Relaxed surfaces of CsTe4Al4Sb2Li (Imm2)

Miller indices refer to the conventional cell with roughly a = 4.3 Å, b = 4.3 Å, c = 40.9 Å. A slab's termination, or an adsorbate's site, needn't be the most stable one. Unless it was free, the lattice is the bulk crystal's, which may come from another functional.

A (001) slab (8 Al, 2 Cs, 2 Li, 4 Sb and 8 Te atoms), relaxed in r2SCAN+rVV10 with the first 14 atoms held:
24
Lattice="6.1137 0 0 -0.0004 6.1137 0 0 0 36.8615" pbc="T T F"
Sb 1.528 1.528 13.661
Sb 4.585 4.585 13.661
Al 0 0 15.221
Al 3.057 3.057 15.221
Sb 4.585 1.528 16.781
Sb 1.528 4.585 16.781
Al 3.057 0 18.334
Al 0 3.057 18.334
Te 1.528 1.528 19.901
Te 4.585 4.585 19.901
Li 0 0 21.55
Li 3.057 3.057 21.55
Te 4.585 1.528 23.194
Te 1.528 4.585 23.194
Cs 1.528 1.528 8.595
Te 4.585 1.528 10.567
Te 1.528 4.585 10.568
Al 6.101 3.069 12.12
Al 3.069 6.101 12.12
Al 3.072 0.015 24.736
Al 6.099 3.042 24.736
Te 1.528 1.528 26.284
Te 4.585 4.585 26.284
Cs 1.528 4.585 28.258

A (001) slab (16 Al, 4 Cs, 4 Li, 8 Sb and 16 Te atoms), relaxed in r2SCAN+rVV10 with the first 26 atoms held:
48
Lattice="6.1137 0 0 -0.0004 6.1137 0 0 0 57.3429" pbc="T T F"
Al 3.057 0 18.334
Al 0 3.057 18.334
Te 1.528 1.528 19.901
Te 4.585 4.585 19.901
Li 0 0 21.55
Li 3.057 3.057 21.55
Te 4.585 1.528 23.194
Te 1.528 4.585 23.194
Al 3.057 0 24.757
Al 0 3.057 24.757
Te 1.528 1.528 26.33
Te 4.585 4.585 26.33
Cs 4.585 1.528 28.671
Cs 1.528 4.585 28.671
Te 1.528 1.528 31.013
Te 4.585 4.585 31.013
Al 0 0 32.591
Al 3.057 3.057 32.591
Sb 4.585 1.528 34.142
Sb 1.528 4.585 34.142
Al 3.057 0 35.702
Al 0 3.057 35.702
Sb 1.528 1.528 37.263
Sb 4.585 4.585 37.263
Al 0 0 38.816
Al 3.057 3.057 38.816
Cs 1.528 1.528 8.632
Te 4.585 1.528 10.603
Te 1.528 4.585 10.603
Al 6.089 3.081 12.155
Al 3.08 6.09 12.155
Sb 1.528 1.528 13.668
Sb 4.585 4.585 13.724
Al 0.011 0.011 15.246
Al 3.045 3.045 15.246
Sb 4.585 1.528 16.795
Sb 1.528 4.585 16.795
Te 4.585 1.528 40.358
Te 1.528 4.585 40.358
Li 6.09 3.08 42.014
Li 3.08 6.09 42.014
Te 1.528 1.528 43.628
Te 4.585 4.585 43.7
Al 0.027 0.027 45.205
Al 3.03 3.03 45.205
Te 4.585 1.528 46.752
Te 1.528 4.585 46.752
Cs 4.585 4.585 48.725
